Relaxed crystal structures

Li3La3W2O12 (Ia-3d), relaxed in r2SCAN:
{"group": "Ia-3d", "cell": {"a": 12.641}, "sites": [["La", "24c", 0.125, 0, 0.25], ["W", "16a", 0, 0, 0], ["Li", "24d", 0.375, 0, 0.25], ["O", "96h", -0.029, 0.0497, 0.1413]]}

La3Zn3HfTaO12 (Ia-3), relaxed in r2SCAN:
{"group": "Ia-3", "cell": {"a": 12.924}, "sites": [["La", "24d", 0.1236, 0, 0.25], ["Zn", "24d", 0.3756, 0, 0.25], ["Hf", "8a", 0, 0, 0], ["Ta", "8b", 0.25, 0.25, 0.25], ["O", "48e", -0.0279, 0.0565, 0.1489], ["O", "48e", 0.2996, 0.222, 0.3937]]}

LaScO3 (Pnma), relaxed in PBEsol:
{"group": "Pnma", "cell": {"a": 5.764, "b": 8.04, "c": 5.639}, "sites": [["La", "4c", 0.0458, 0.25, 0.9882], ["Sc", "4b", 0, 0, 0.5], ["O", "4c", 0.4664, 0.25, 0.1001], ["O", "8d", 0.296, 0.0534, 0.7042]]}

La3Y2Ga3O12 (Ia-3d), relaxed in r2SCAN:
{"group": "Ia-3d", "cell": {"a": 13.125}, "sites": [["La", "24c", 0.125, 0, 0.25], ["Y", "16a", 0, 0, 0], ["Ga", "24d", 0.375, 0, 0.25], ["O", "96h", -0.0322, 0.057, 0.1583]]}

La3Mg3HfTaO12 (Ia-3), relaxed in r2SCAN:
{"group": "Ia-3", "cell": {"a": 12.948}, "sites": [["La", "24d", 0.1233, 0, 0.25], ["Mg", "24d", 0.375, 0, 0.25], ["Hf", "8a", 0, 0, 0], ["Ta", "8b", 0.25, 0.25, 0.25], ["O", "48e", -0.0279, 0.0551, 0.1495], ["O", "48e", 0.2983, 0.2222, 0.3941]]}

La3Mg3HfNbO12 (Ia-3), relaxed in r2SCAN:
{"group": "Ia-3", "cell": {"a": 12.946}, "sites": [["La", "24d", 0.1235, 0, 0.25], ["Mg", "24d", 0.3751, 0, 0.25], ["Hf", "8a", 0, 0, 0], ["Nb", "8b", 0.25, 0.25, 0.25], ["O", "48e", -0.0278, 0.0551, 0.1495], ["O", "48e", 0.2987, 0.2222, 0.3942]]}

La3Mg3HfTaO12 (P1), relaxed in r2SCAN:
{"group": "P1", "cell": {"a": 5.626, "b": 8, "c": 5.572, "alpha": 89.89, "beta": 91.62, "gamma": 90.08}, "sites": [["Mg", "1a", 0.07, 0.25, 0.01], ["La", "1a", 0.5064, 0.7627, 0.4867], ["La", "1a", 1.0041, 0.7589, 0.0091], ["La", "1a", 0.5835, 0.254, 0.5009], ["Mg", "1a", 0.0469, 0.0158, 0.4997], ["Hf", "1a", 0.5395, 0.0172, -0.0038], ["Ta", "1a", 0.0509, 0.4995, 0.5016], ["Mg", "1a", 0.534, 0.5033, 0.0016], ["O", "1a", 0.4541, 0.2596, 0.0711], ["O", "1a", 0.0444, 0.746, 0.5828], ["O", "1a", 0.578, 0.7586, 0.9188], ["O", "1a", 1.0297, 0.2681, 0.378], ["O", "1a", 0.3605, 0.0358, 0.6754], ["O", "1a", 0.2526, 0.9501, 0.2025], ["O", "1a", 0.7557, 0.5434, 0.3035], ["O", "1a", 0.8826, 0.4399, 0.7976], ["O", "1a", 0.7435, 0.9777, 0.305], ["O", "1a", 0.8574, 0.0774, 0.8202], ["O", "1a", 0.3582, 0.4777, 0.6774], ["O", "1a", 0.2502, 0.5659, 0.2229]]}

La3Mg3HfTaO12 (Fddd), relaxed in r2SCAN:
{"group": "Fddd", "origin": 2, "cell": {"a": 18.353, "b": 18.277, "c": 12.961}, "sites": [["La", "8a", 0.125, 0.125, 0.125], ["La", "8b", 0.125, 0.125, 0.625], ["La", "32h", 0.0642, -0.0607, 0.2478], ["Mg", "16g", 0.125, 0.125, 0.3736], ["Mg", "32h", 0.1872, -0.1878, 0.2485], ["Hf", "16c", 0, 0, 0], ["Ta", "16d", 0.5, 0.5, 0.5], ["O", "32h", 0.0119, 0.0397, 0.1504], ["O", "32h", 0.0612, -0.0886, 0.0545], ["O", "32h", 0.1018, 0.047, -0.0276], ["O", "32h", 0.2897, 0.2617, 0.3569], ["O", "32h", 0.1642, 0.3077, 0.4514], ["O", "32h", 0.2983, 0.3466, 0.5279]]}
